Relaxed surfaces of Sr2YFe3O8 (P4/mmm)

Miller indices refer to the conventional cell with roughly a = 3.9 Å, c = 11.9 Å. A slab's termination, or an adsorbate's site, needn't be the most stable one. Unless it was free, the lattice is the bulk crystal's, which may come from another functional.

A (101) slab with OH added as an adsorbate (12 Fe, 1 H, 33 O, 8 Sr and 4 Y atoms, net moment 1 μB), relaxed in r2SCAN with the first 29 atoms held:
58
Lattice="7.7069 0 0 0 12.2675 0 0 0 22.7168" pbc="T T F"
O 1.927 4.777 6.513
O 3.855 11.652 6.885
O 7.706 11.652 6.885
Fe 1.927 12.171 7.171
Fe 5.78 12.163 7.198
Sr 0.153 6.057 7.335
Sr 3.7 6.057 7.335
O 1.927 1.621 7.697
O 1.927 8.481 7.814
O 5.78 8.489 7.784
O 5.78 1.574 7.88
Fe 1.927 3.538 7.91
O 3.933 3.781 8.204
O 7.628 3.781 8.204
Y 0.014 9.829 8.306
Y 3.839 9.829 8.306
Fe 5.78 3.47 8.379
O 5.78 11.045 8.73
O 5.78 5.721 8.809
O 1.927 11.153 8.787
O 1.927 5.777 9.083
Fe 5.78 7.471 9.424
Fe 1.927 7.532 9.54
Sr 0.021 1.425 9.56
Sr 3.832 1.425 9.56
O 3.865 7.922 9.693
O 7.695 7.922 9.693
O 1.927 3.107 9.989
O 5.78 3.108 10.228
O 0.005 10.563 10.511
O 3.848 10.562 10.511
Sr 0.003 4.833 10.636
Sr 3.851 4.833 10.635
Fe 5.78 10.992 10.716
Fe 1.927 11.014 10.772
O 5.779 0.48 11.175
O 1.928 0.513 11.27
O 5.78 7.329 11.417
O 1.926 7.42 11.479
O 0.13 2.537 11.829
O 3.725 2.536 11.829
Fe 1.927 2.71 11.859
Y 3.869 8.686 11.909
Y 7.691 8.686 11.909
Fe 5.777 2.754 12.202
O 1.927 4.631 12.356
O 1.927 9.991 12.41
O 5.78 9.961 12.388
O 5.779 4.628 12.479
Sr 3.902 0.343 12.974
Sr 7.658 0.344 12.973
Fe 1.928 6.325 13.015
Fe 5.781 6.34 13.034
O 0.001 6.836 13.329
O 3.851 6.836 13.33
O 5.78 1.627 13.641
O 1.925 1.745 13.681
H 1.923 2.45 14.337

A (101) slab with OH added as an adsorbate (12 Fe, 1 H, 33 O, 8 Sr and 4 Y atoms, net moment 1 μB), relaxed in r2SCAN with the first 29 atoms held:
58
Lattice="7.7069 0 0 0 12.2675 0 0 0 22.7168" pbc="T T F"
O 1.927 4.777 6.513
O 3.855 11.652 6.885
O 7.706 11.652 6.885
Fe 1.927 12.171 7.171
Fe 5.78 12.163 7.198
Sr 0.153 6.057 7.335
Sr 3.7 6.057 7.335
O 1.927 1.621 7.697
O 1.927 8.481 7.814
O 5.78 8.489 7.784
O 5.78 1.574 7.88
Fe 1.927 3.538 7.91
O 3.933 3.781 8.204
O 7.628 3.781 8.204
Y 0.014 9.829 8.306
Y 3.839 9.829 8.306
Fe 5.78 3.47 8.379
O 5.78 11.045 8.73
O 5.78 5.721 8.809
O 1.927 11.153 8.787
O 1.927 5.777 9.083
Fe 5.78 7.471 9.424
Fe 1.927 7.532 9.54
Sr 0.021 1.425 9.56
Sr 3.832 1.425 9.56
O 3.865 7.922 9.693
O 7.695 7.922 9.693
O 1.927 3.107 9.989
O 5.78 3.108 10.228
O 0.008 10.565 10.517
O 3.845 10.566 10.517
Sr 0.011 4.803 10.64
Sr 3.842 4.803 10.64
Fe 5.78 10.979 10.715
Fe 1.927 11.025 10.772
O 5.781 0.46 11.183
O 1.926 0.538 11.286
O 5.78 7.344 11.424
O 1.927 7.418 11.484
O 3.91 2.501 11.888
O 7.65 2.503 11.889
Fe 1.927 2.704 11.932
Y 3.868 8.672 11.909
Y 7.692 8.672 11.909
Fe 5.78 2.669 12.129
O 1.927 4.592 12.385
O 5.779 4.614 12.433
O 1.927 10.006 12.41
O 5.78 9.972 12.399
Sr 3.885 0.299 12.955
Sr 7.676 0.301 12.956
Fe 1.927 6.307 13.014
Fe 5.78 6.307 13.015
O 0.007 6.815 13.32
O 3.846 6.816 13.321
O 5.78 1.72 13.592
O 1.927 1.575 13.79
H 1.931 2.218 14.504

A (101) slab with OH added as an adsorbate (12 Fe, 1 H, 33 O, 8 Sr and 4 Y atoms, net moment 1 μB), relaxed in r2SCAN with the first 29 atoms held:
58
Lattice="7.7069 0 0 0 12.2675 0 0 0 22.7168" pbc="T T F"
O 1.927 4.777 6.513
O 3.855 11.652 6.885
O 7.706 11.652 6.885
Fe 1.927 12.171 7.171
Fe 5.78 12.163 7.198
Sr 0.153 6.057 7.335
Sr 3.7 6.057 7.335
O 1.927 1.621 7.697
O 1.927 8.481 7.814
O 5.78 8.489 7.784
O 5.78 1.574 7.88
Fe 1.927 3.538 7.91
O 3.933 3.781 8.204
O 7.628 3.781 8.204
Y 0.014 9.829 8.306
Y 3.839 9.829 8.306
Fe 5.78 3.47 8.379
O 5.78 11.045 8.73
O 5.78 5.721 8.809
O 1.927 11.153 8.787
O 1.927 5.777 9.083
Fe 5.78 7.471 9.424
Fe 1.927 7.532 9.54
Sr 0.021 1.425 9.56
Sr 3.832 1.425 9.56
O 3.865 7.922 9.693
O 7.695 7.922 9.693
O 1.927 3.107 9.989
O 5.78 3.108 10.228
O 3.887 10.543 10.504
O 7.674 10.543 10.503
Fe 5.78 10.976 10.609
Sr 3.883 4.804 10.677
Sr 7.677 4.803 10.674
Fe 1.927 10.983 10.785
O 5.78 0.444 11.003
O 1.927 0.471 11.36
O 5.781 7.359 11.398
O 1.925 7.507 11.483
Fe 1.926 2.722 11.82
O 0.07 2.407 11.993
O 3.784 2.409 11.994
Y 3.89 8.594 12.007
Y 7.671 8.597 12.004
Fe 5.781 2.728 12.33
O 1.924 4.57 12.272
O 5.782 10.378 12.268
O 1.926 10.034 12.44
O 5.781 4.626 12.551
Sr 4.011 0.149 12.845
Sr 7.55 0.148 12.845
Fe 1.925 6.243 12.96
Fe 5.783 6.373 13.082
O 0.1 6.675 13.226
O 3.75 6.668 13.22
O 5.781 1.416 13.665
O 5.772 8.344 13.749
H 5.767 8.454 14.703

A (101) slab with OH added as an adsorbate (12 Fe, 1 H, 33 O, 8 Sr and 4 Y atoms, net moment 1 μB), relaxed in r2SCAN with the first 29 atoms held:
58
Lattice="7.7069 0 0 0 12.2675 0 0 0 22.7168" pbc="T T F"
O 1.927 4.777 6.513
O 3.855 11.652 6.885
O 7.706 11.652 6.885
Fe 1.927 12.171 7.171
Fe 5.78 12.163 7.198
Sr 0.153 6.057 7.335
Sr 3.7 6.057 7.335
O 1.927 1.621 7.697
O 1.927 8.481 7.814
O 5.78 8.489 7.784
O 5.78 1.574 7.88
Fe 1.927 3.538 7.91
O 3.933 3.781 8.204
O 7.628 3.781 8.204
Y 0.014 9.829 8.306
Y 3.839 9.829 8.306
Fe 5.78 3.47 8.379
O 5.78 11.045 8.73
O 5.78 5.721 8.809
O 1.927 11.153 8.787
O 1.927 5.777 9.083
Fe 5.78 7.471 9.424
Fe 1.927 7.532 9.54
Sr 0.021 1.425 9.56
Sr 3.832 1.425 9.56
O 3.865 7.922 9.693
O 7.695 7.922 9.693
O 1.927 3.107 9.989
O 5.78 3.108 10.228
O 7.696 10.589 10.518
Sr 0.028 4.832 10.625
O 3.837 10.546 10.556
Sr 3.88 4.869 10.744
Fe 5.754 10.928 10.681
Fe 1.936 11.041 10.764
O 5.759 0.441 11.11
O 1.958 0.553 11.413
O 5.811 7.433 11.407
O 1.901 7.438 11.482
Fe 1.933 2.757 11.833
Y 7.698 8.656 11.938
O 0.006 2.351 11.951
O 3.88 2.434 11.989
Fe 5.813 2.593 12.15
Y 3.786 8.572 12.084
O 5.93 4.485 12.398
O 1.881 4.588 12.394
O 1.856 10.13 12.4
O 5.784 10.112 12.475
Sr 7.578 0.028 12.802
Sr 4.003 0.084 12.825
Fe 5.862 6.208 12.93
O 4.025 6.458 13.001
Fe 1.885 6.352 13.08
O 7.654 6.758 13.252
O 5.81 1.561 13.571
O 2.387 8.015 14.11
H 3.002 7.711 14.785

A (101) slab (12 Fe, 32 O, 8 Sr and 4 Y atoms), relaxed in r2SCAN with the first 29 atoms held:
56
Lattice="7.7069 0 0 0 12.2675 0 0 0 22.7168" pbc="T T F"
O 1.927 4.777 6.513
O 3.855 11.652 6.885
O 7.706 11.652 6.885
Fe 1.927 12.171 7.171
Fe 5.78 12.163 7.198
Sr 0.153 6.057 7.335
Sr 3.7 6.057 7.335
O 1.927 1.621 7.697
O 1.927 8.481 7.814
O 5.78 8.489 7.784
O 5.78 1.574 7.88
Fe 1.927 3.538 7.91
O 3.933 3.781 8.204
O 7.628 3.781 8.204
Y 0.014 9.829 8.306
Y 3.839 9.829 8.306
Fe 5.78 3.47 8.379
O 5.78 11.045 8.73
O 5.78 5.721 8.809
O 1.927 11.153 8.787
O 1.927 5.777 9.083
Fe 5.78 7.471 9.424
Fe 1.927 7.532 9.54
Sr 0.021 1.425 9.56
Sr 3.832 1.425 9.56
O 3.865 7.922 9.693
O 7.695 7.922 9.693
O 1.927 3.107 9.989
O 5.78 3.108 10.228
O 0.012 10.561 10.524
O 3.841 10.562 10.524
Sr 3.874 4.789 10.658
Sr 7.686 4.789 10.658
Fe 5.78 10.95 10.677
Fe 1.927 11.012 10.794
O 5.781 0.436 11.133
O 1.926 0.495 11.409
O 5.78 7.327 11.43
O 1.927 7.437 11.487
Fe 1.927 2.742 11.838
Y 3.868 8.651 11.911
Y 7.693 8.651 11.911
O 0.079 2.434 12.012
O 3.774 2.433 12.011
Fe 5.78 2.678 12.309
O 1.927 4.638 12.339
O 1.927 9.992 12.432
O 5.78 10.001 12.401
O 5.779 4.592 12.522
Sr 4.007 0.158 12.882
Sr 7.553 0.159 12.883
Fe 1.927 6.316 13.02
Fe 5.78 6.31 13.047
O 0.001 6.829 13.331
O 3.852 6.829 13.331
O 5.78 1.438 13.705

A (101) slab (12 Fe, 32 O, 8 Sr and 4 Y atoms), relaxed in HSE06+D4 with the first 29 atoms held:
56
Lattice="7.7069 0 0 0 12.2675 0 0 0 22.7168" pbc="T T F"
O 1.927 4.777 6.513
O 3.855 11.652 6.885
O 7.706 11.652 6.885
Fe 1.927 12.171 7.171
Fe 5.78 12.163 7.198
Sr 0.153 6.057 7.335
Sr 3.7 6.057 7.335
O 1.927 1.621 7.697
O 1.927 8.481 7.814
O 5.78 8.489 7.784
O 5.78 1.574 7.88
Fe 1.927 3.538 7.91
O 3.933 3.781 8.204
O 7.628 3.781 8.204
Y 0.014 9.829 8.306
Y 3.839 9.829 8.306
Fe 5.78 3.47 8.379
O 5.78 11.045 8.73
O 5.78 5.721 8.809
O 1.927 11.153 8.787
O 1.927 5.777 9.083
Fe 5.78 7.471 9.424
Fe 1.927 7.532 9.54
Sr 0.021 1.425 9.56
Sr 3.832 1.425 9.56
O 3.865 7.922 9.693
O 7.695 7.922 9.693
O 1.927 3.107 9.989
O 5.78 3.108 10.228
O 0.015 10.558 10.5
O 3.839 10.558 10.5
Sr 3.867 4.765 10.603
Sr 7.693 4.765 10.603
Fe 5.78 10.973 10.678
Fe 1.927 11.038 10.793
O 5.78 0.453 11.128
O 1.927 0.511 11.408
O 5.78 7.386 11.439
O 1.927 7.482 11.493
Fe 1.927 2.765 11.83
Y 3.866 8.69 11.895
Y 7.694 8.69 11.895
O 0.082 2.456 12.015
O 3.772 2.456 12.015
Fe 5.78 2.71 12.296
O 1.927 4.677 12.316
O 1.927 10.022 12.412
O 5.78 10.033 12.383
O 5.78 4.635 12.49
Sr 4.017 0.205 12.879
Sr 7.543 0.205 12.879
Fe 1.927 6.336 13.019
Fe 5.78 6.334 13.047
O 0.001 6.89 13.347
O 3.852 6.89 13.347
O 5.78 1.469 13.692

A (101) slab with OH added as an adsorbate (12 Fe, 1 H, 33 O, 8 Sr and 4 Y atoms, net moment 1 μB), relaxed in HSE06+D4 with the first 29 atoms held:
58
Lattice="7.7069 0 0 0 12.2675 0 0 0 22.7168" pbc="T T F"
O 1.927 4.777 6.513
O 3.855 11.652 6.885
O 7.706 11.652 6.885
Fe 1.927 12.171 7.171
Fe 5.78 12.163 7.198
Sr 0.153 6.057 7.335
Sr 3.7 6.057 7.335
O 1.927 1.621 7.697
O 1.927 8.481 7.814
O 5.78 8.489 7.784
O 5.78 1.574 7.88
Fe 1.927 3.538 7.91
O 3.933 3.781 8.204
O 7.628 3.781 8.204
Y 0.014 9.829 8.306
Y 3.839 9.829 8.306
Fe 5.78 3.47 8.379
O 5.78 11.045 8.73
O 5.78 5.721 8.809
O 1.927 11.153 8.787
O 1.927 5.777 9.083
Fe 5.78 7.471 9.424
Fe 1.927 7.532 9.54
Sr 0.021 1.425 9.56
Sr 3.832 1.425 9.56
O 3.865 7.922 9.693
O 7.695 7.922 9.693
O 1.927 3.107 9.989
O 5.78 3.108 10.228
O 0.01 10.564 10.495
O 3.844 10.563 10.495
Sr 0.018 4.778 10.589
Sr 3.834 4.777 10.589
Fe 5.78 11.002 10.715
Fe 1.927 11.049 10.772
O 5.779 0.477 11.186
O 1.93 0.557 11.286
O 5.781 7.395 11.431
O 1.926 7.459 11.493
O 3.916 2.513 11.872
O 7.644 2.512 11.873
Fe 1.928 2.721 11.92
Y 3.87 8.705 11.894
Y 7.69 8.705 11.894
Fe 5.779 2.687 12.101
O 1.927 4.616 12.366
O 5.781 4.642 12.396
O 1.928 10.035 12.393
O 5.78 10 12.38
Sr 3.889 0.347 12.948
Sr 7.673 0.35 12.951
Fe 1.926 6.316 13.016
Fe 5.781 6.317 13.008
O 0.008 6.864 13.334
O 3.846 6.863 13.333
O 5.779 1.772 13.572
O 1.928 1.62 13.776
H 1.933 2.259 14.49

A (102) slab (24 Fe, 64 O, 16 Sr and 8 Y atoms), relaxed in r2SCAN+U with the first 44 atoms held:
112
Lattice="7.7249 0 0 3.8625 14.0397 0 0 0 27.6673" pbc="T T F"
Sr 3.862 11.073 11.559
Sr 7.725 11.073 11.559
O 3.862 7.766 11.693
O 7.725 7.766 11.693
O 1.931 4.374 11.77
O 5.794 4.374 11.77
Fe 5.794 8.197 11.976
Fe 9.656 8.197 11.976
O 1.931 1.344 12.087
O 5.794 1.344 12.087
Y 3.862 5.539 12.538
Y 7.725 5.539 12.538
O 5.794 12.559 12.538
O 9.656 12.559 12.538
O 5.794 9.734 12.989
O 9.656 9.734 12.989
Fe 1.931 2.881 13.099
Fe 5.794 2.881 13.099
O 1.931 6.704 13.305
O 5.794 6.704 13.305
O 3.862 3.312 13.383
O 7.725 3.312 13.383
Sr 3.862 0.005 13.517
Sr 7.725 0.005 13.517
O 3.862 11.496 14.15
Fe 5.794 11.496 14.15
O 7.725 11.496 14.15
Fe 9.656 11.496 14.15
Sr 3.862 8.948 14.784
Sr 7.725 8.948 14.784
O 3.862 5.641 14.918
O 7.725 5.641 14.918
O 1.931 2.249 14.996
O 5.794 2.249 14.996
Fe 1.931 6.072 15.202
Fe 5.794 6.072 15.202
O 5.794 13.259 15.312
O 9.656 13.259 15.312
Y 3.862 3.414 15.763
Y 7.725 3.414 15.763
O 5.794 10.434 15.763
O 9.656 10.434 15.763
O 5.794 7.608 16.214
O 9.656 7.608 16.214
O 3.863 1.626 7.423
O 7.725 1.626 7.423
Fe 1.931 1.948 7.836
Fe 5.794 1.948 7.836
O 3.862 9.814 8.309
O 7.725 9.814 8.309
Sr 3.862 13.281 8.477
Sr 7.725 13.281 8.477
O 1.931 6.721 8.824
O 5.794 6.721 8.824
Fe 5.794 10.186 8.753
Fe 9.656 10.186 8.753
O 1.931 3.379 9.004
O 5.794 3.379 9.005
O 1.931 0.644 9.196
O 5.794 0.644 9.196
Y 3.862 7.632 9.406
Y 7.725 7.632 9.406
O 5.794 11.901 9.431
O 9.656 11.901 9.431
Fe 1.931 5.066 9.805
Fe 5.794 5.066 9.805
O 3.862 5.366 10.177
O 7.725 5.366 10.177
O 5.794 9.062 10.221
O 9.656 9.062 10.221
Sr 3.862 2.424 10.428
Sr 7.725 2.424 10.428
O 3.862 13.638 10.876
O 7.725 13.638 10.876
Fe 5.794 13.735 10.996
Fe 9.656 13.735 10.996
Fe 1.931 0.767 16.299
Fe 5.794 0.767 16.299
O 1.931 4.536 16.393
O 5.794 4.536 16.393
O 3.862 1.163 16.558
O 7.725 1.163 16.558
Sr 3.862 11.949 16.782
Sr 7.725 11.949 16.782
Fe 5.794 9.184 17.373
Fe 9.656 9.184 17.373
O 3.862 9.452 17.384
O 7.725 9.452 17.384
O 3.862 3.522 18.021
O 7.725 3.522 18.021
O 5.794 14.03 18.047
O 9.656 14.03 18.047
Sr 3.862 6.659 18.423
Sr 7.725 6.659 18.423
Fe 1.931 3.93 18.46
Fe 5.794 3.93 18.46
O 5.794 11.28 18.769
O 9.656 11.28 18.769
Y 3.862 1.423 18.912
Y 7.725 1.423 18.912
O 1.931 5.543 19.221
O 5.794 5.543 19.221
O 5.794 8.517 19.189
O 9.656 8.517 19.189
O 1.931 2.267 19.518
O 5.794 2.267 19.518
Fe 5.794 12.942 19.539
Fe 9.656 12.942 19.539
Sr 3.862 9.945 19.742
Sr 7.725 9.945 19.742
O 3.862 13.238 19.99
O 7.725 13.238 19.99

A (101) slab (18 Fe, 48 O, 12 Sr and 6 Y atoms), relaxed in r2SCAN+U:
84
Lattice="7.7249 0 0 0 12.3434 0 0 0 26.4055" pbc="T T F"
O 1.931 4.861 7.74
O 3.869 11.697 8.142
O 7.719 11.697 8.142
Fe 1.931 12.234 8.406
Fe 5.794 12.24 8.451
Sr 0.171 6.134 8.585
Sr 3.692 6.134 8.585
O 1.931 1.624 8.92
O 5.794 1.603 9.069
Fe 1.931 3.572 9.119
O 1.931 8.59 9.128
O 5.794 8.642 9.113
O 3.93 3.82 9.389
O 7.657 3.82 9.389
Fe 5.794 3.512 9.511
Y 3.872 9.901 9.612
Y 7.716 9.901 9.612
O 5.794 5.771 10.009
O 5.794 11.24 10.069
O 1.931 11.273 10.059
O 1.931 5.812 10.339
Fe 5.794 7.499 10.717
Sr 0.056 1.427 10.775
Sr 3.806 1.427 10.775
Fe 1.931 7.575 10.84
O 3.876 7.952 10.944
O 7.711 7.952 10.944
O 1.931 3.105 11.258
O 5.794 3.144 11.354
Sr 0.055 4.767 11.84
Sr 3.808 4.767 11.84
O 3.865 10.619 11.801
O 7.722 10.619 11.801
Fe 1.931 11.128 12.028
Fe 5.794 11.156 12.041
O 1.931 0.527 12.621
O 5.794 0.557 12.59
O 5.794 7.389 12.744
O 1.931 7.446 12.802
O 0.006 2.546 13.203
Fe 1.931 2.546 13.203
O 3.857 2.546 13.203
Fe 5.794 2.546 13.203
Y 3.894 8.717 13.203
Y 7.693 8.717 13.203
O 1.931 9.989 13.603
O 5.794 10.046 13.662
O 5.794 4.535 13.815
O 1.931 4.564 13.784
Fe 1.931 6.307 14.377
Fe 5.794 6.279 14.364
Sr 0.055 0.324 14.566
Sr 3.808 0.324 14.566
O 3.865 6.816 14.604
O 7.722 6.816 14.604
O 5.794 1.947 15.052
O 1.931 1.987 15.147
O 3.876 9.483 15.461
O 7.711 9.483 15.461
Sr 0.056 3.664 15.631
Sr 3.806 3.664 15.631
Fe 1.931 9.86 15.566
Fe 5.794 9.936 15.688
O 1.931 11.623 16.067
O 1.931 6.162 16.346
O 5.794 6.195 16.336
O 5.794 11.664 16.397
Y 3.872 7.534 16.793
Y 7.716 7.534 16.793
Fe 5.794 1.58 16.894
O 3.93 1.271 17.017
O 7.657 1.271 17.017
Fe 1.931 1.519 17.287
O 5.794 3.489 17.336
O 1.931 8.845 17.277
O 5.794 8.793 17.292
O 1.931 3.468 17.486
Sr 0.171 11.301 17.82
Sr 3.692 11.301 17.82
Fe 1.931 5.201 18
Fe 5.794 5.195 17.954
O 3.869 5.738 18.264
O 7.719 5.738 18.264
O 1.931 0.23 18.666

A (311) slab (30 Fe, 80 O, 20 Sr and 10 Y atoms), relaxed in r2SCAN+U with the first 51 atoms held:
140
Lattice="12.2142 0 0 3.6643 11.7869 0 0 0 27.4039" pbc="T T F"
Sr 4.886 5.073 11.529
O 6.718 11.349 11.489
O 12.825 11.349 11.489
O 10.993 4.743 11.563
Fe 10.993 2.913 11.754
Y 4.886 1.013 11.952
O 6.718 6.906 11.952
O 12.825 6.906 11.952
Fe 14.657 10.899 12.15
O 14.657 9.069 12.341
O 6.718 2.463 12.415
O 12.825 2.463 12.415
Sr 8.55 8.739 12.375
Fe 2.443 6.969 12.559
Sr 8.55 5.2 12.744
O 4.275 11.476 12.704
O 10.382 11.476 12.704
O 2.443 4.87 12.778
Fe 2.443 3.039 12.969
Y 8.55 1.139 13.167
O 4.275 7.033 13.167
O 10.382 7.033 13.167
Fe 6.107 11.026 13.365
O 4.275 2.59 13.63
O 10.382 2.59 13.63
Sr 12.214 8.866 13.59
O 6.107 9.195 13.555
Fe 6.107 7.096 13.774
O 7.939 11.602 13.919
O 14.046 11.602 13.919
O 6.107 4.996 13.993
Sr 12.214 5.326 13.959
Fe 6.107 3.166 14.184
Y 12.214 1.266 14.382
O 7.939 7.159 14.382
O 14.046 7.159 14.382
Fe 9.771 11.153 14.58
O 1.832 2.716 14.845
O 7.939 2.716 14.845
Sr 3.664 8.992 14.805
O 9.771 9.322 14.77
Fe 9.771 7.222 14.989
O 5.496 11.729 15.134
O 11.603 11.729 15.134
O 9.771 5.123 15.208
Sr 3.664 5.453 15.173
Fe 9.771 3.292 15.399
Y 3.664 1.392 15.596
O 5.496 7.286 15.596
O 11.603 7.286 15.596
Fe 13.436 11.279 15.794
O 11.783 3.994 7.741
O 11.495 0.535 7.909
Fe 12.543 5.723 7.877
O 8.472 10.666 7.991
O 14.187 6.527 8.068
Fe 12.286 2.271 8.242
Sr 6.162 4.782 8.161
O 8.077 6.261 8.299
Y 6.3 0.323 8.558
Fe 3.764 10.707 8.639
Sr 9.522 8.3 8.691
O 7.951 2.011 8.811
O 1.859 2.169 8.83
O 3.417 8.889 8.815
Fe 3.582 6.909 8.908
O 11.717 10.932 9.107
O 3.83 4.492 9.192
Sr 9.737 4.707 9.23
O 11.522 6.654 9.225
O 5.517 10.99 9.175
Fe 3.564 2.715 9.413
O 5.426 6.714 9.352
Fe 7.366 10.581 9.543
Y 9.718 0.736 9.556
O 5.372 2.078 9.693
Sr 13.345 8.5 9.914
O 11.528 2.257 10.007
Fe 7.303 6.806 10.042
O 7.447 8.786 10.024
O 15.227 11.246 10.336
O 7.192 4.551 10.359
O 9.229 11.224 10.41
Fe 7.319 2.722 10.521
Sr 13.558 4.85 10.473
O 9.156 6.71 10.732
O 2.995 6.789 10.698
Y 1.28 0.824 10.788
Fe 11.03 10.7 11.004
Sr 4.947 8.703 11.141
O 10.996 8.861 11.112
O 3.065 2.393 11.23
O 9.156 2.353 11.187
Fe 10.976 6.832 11.328
O 5.471 2.817 16.015
O 11.59 2.798 16.012
O 13.5 9.443 15.957
Sr 7.4 9.019 16.073
Fe 13.401 7.36 16.212
O 11.625 0.045 16.331
O 5.446 0.057 16.28
O 13.414 5.28 16.281
Sr 7.286 5.435 16.435
Fe 1.162 3.479 16.536
O 2.985 7.404 16.706
Y 7.267 1.514 16.751
O 9.119 7.293 16.831
Fe 4.887 11.447 17.032
O 2.977 2.981 17.123
O 9.195 3.013 17.199
O 4.993 9.615 17.196
O 9.233 0.303 17.453
O 4.751 5.383 17.497
Fe 4.916 7.358 17.522
Sr 11.019 5.692 17.682
O 3.165 0.341 17.822
Y 11.034 1.68 17.982
Fe 4.828 3.587 17.999
O 12.931 7.438 17.976
Sr 11.01 9.184 18.114
Fe 8.645 11.468 18.095
O 6.73 7.464 18.201
Sr 14.618 9.435 18.338
O 6.644 3.105 18.362
O 12.715 3.296 18.413
O 8.343 9.714 18.433
O 6.706 0.17 18.674
O 0.596 0.418 18.721
O 8.636 5.228 18.727
Fe 8.579 7.158 18.67
Sr 2.649 5.83 18.805
Fe 8.397 3.429 18.911
Y 2.235 2.074 18.976
O 4.072 7.856 19.199
Fe 8.525 0.196 19.28
O 10.207 7.41 19.372
Sr 6.034 9.384 19.398
O 3.718 3.527 19.547
O 9.337 1.916 19.639
O 12.732 10.311 19.585

A (001) slab (6 Fe, 16 O, 4 Sr and 2 Y atoms, net moment 2 μB), relaxed in r2SCAN+U with the first 10 atoms held:
28
Lattice="5.4623 0 0 0 5.4623 0 0 0 25.283" pbc="T T F"
O 1.366 1.366 11.005
O 4.097 1.366 11.005
O 1.366 4.097 11.005
O 4.097 4.097 11.005
Fe 2.731 0 11.521
Fe 0 2.731 11.521
O 2.731 0 13.361
O 0 2.731 13.361
Sr 0 0 13.693
Sr 2.731 2.731 13.693
Fe 2.731 0 7.815
Fe 0 2.731 7.883
O 1.389 1.342 8.224
O 4.073 1.342 8.224
O 1.389 4.12 8.224
O 4.073 4.12 8.224
Y 0 0 9.609
Y 2.731 2.731 9.609
O 1.328 1.404 15.463
O 4.135 1.404 15.463
O 1.328 4.059 15.463
O 4.135 4.059 15.463
Fe 2.731 0 15.608
Fe 0 2.731 15.602
Sr 0 0 17.302
Sr 2.731 2.731 17.302
O 2.731 0 17.533
O 0 2.731 17.543

A (103) slab (24 Fe, 64 O, 16 Sr and 8 Y atoms), relaxed in r2SCAN+U with the first 42 atoms held:
112
Lattice="7.7249 0 0 0 16.4835 0 0 0 27.3687" pbc="T T F"
O 1.931 9.648 11.71
O 5.794 9.648 11.71
O 1.931 12.507 11.821
O 5.794 12.507 11.821
O 1.931 15.366 11.931
O 5.794 15.366 11.931
O 1.931 1.916 12.214
O 5.794 1.916 12.214
O 0 5.257 12.801
O 3.862 5.257 12.801
Sr 0 13.772 13.071
Sr 3.862 13.772 13.071
Fe 1.931 0.191 13.225
Fe 5.794 0.191 13.225
Y 0 2.908 13.194
Y 3.862 2.908 13.194
Fe 1.931 5.624 13.164
Fe 5.794 5.624 13.164
O 0 11.149 13.194
Fe 1.931 11.149 13.194
O 3.862 11.149 13.194
Fe 5.794 11.149 13.194
Sr 0 8.526 13.317
Sr 3.862 8.526 13.317
O 0 0.558 13.587
O 3.862 0.558 13.587
O 1.931 3.9 14.175
O 5.794 3.9 14.175
O 1.931 6.933 14.457
O 5.794 6.933 14.457
O 1.931 9.792 14.568
O 5.794 9.792 14.568
O 1.931 12.651 14.678
O 5.794 12.651 14.678
O 1.931 15.684 14.961
O 5.794 15.684 14.961
O 0 2.542 15.548
O 3.862 2.542 15.548
Sr 0 11.057 15.818
Sr 3.862 11.057 15.818
Fe 1.931 2.909 15.911
Fe 5.794 2.909 15.911
O 0 0.034 7.391
O 3.862 0.034 7.391
Fe 1.931 0.276 7.851
Fe 5.794 0.276 7.851
Sr 0 13.899 8.036
Sr 3.862 13.899 8.036
O 1.931 15.215 8.917
O 5.794 15.215 8.917
O 1.931 12.439 8.986
O 5.794 12.439 8.986
O 1.931 1.446 9.298
O 5.794 1.446 9.298
O 1.931 4.76 9.75
O 5.794 4.76 9.75
O 0 8.043 10.007
O 3.862 8.043 10.007
Fe 1.931 2.939 10.407
Fe 5.794 2.939 10.407
Fe 1.931 13.835 10.419
Fe 5.794 13.835 10.419
Sr 0 0.123 10.463
Sr 3.862 0.123 10.463
Y 0 5.536 10.517
Y 3.862 5.536 10.517
Fe 1.931 8.244 10.509
Fe 5.794 8.244 10.509
Sr 0 11.289 10.535
Sr 3.862 11.289 10.535
O 0 13.984 10.48
O 3.862 13.984 10.48
O 0 3.218 10.865
O 3.862 3.218 10.865
O 1.931 6.742 11.588
O 5.794 6.742 11.588
Y 0 0.293 15.916
Y 3.862 0.293 15.916
Fe 1.931 8.236 15.87
Fe 5.794 8.236 15.87
Fe 1.931 14.016 15.934
Fe 5.794 14.016 15.934
O 0 8.534 15.994
O 3.862 8.534 15.994
Sr 0 5.546 16.439
Sr 3.862 5.546 16.439
O 0 14.456 16.414
O 3.862 14.456 16.414
O 1.931 1.082 16.854
O 5.794 1.082 16.854
O 1.931 4.276 17.061
O 5.794 4.276 17.061
O 1.931 7.226 17.531
O 5.794 7.226 17.531
O 1.931 12.952 17.56
O 5.794 12.952 17.56
O 1.931 10.071 17.872
O 5.794 10.071 17.872
Sr 0 8.512 18.376
Sr 3.862 8.512 18.376
O 0 0.163 18.481
O 3.862 0.163 18.481
Fe 1.931 0.286 18.582
Fe 5.794 0.286 18.582
Y 0 14.166 18.636
Y 3.862 14.166 18.636
Fe 1.931 11.612 18.838
Fe 5.794 11.612 18.838
O 1.931 15.013 19.316
O 5.794 15.013 19.316
O 0 11.938 19.37
O 3.862 11.938 19.37
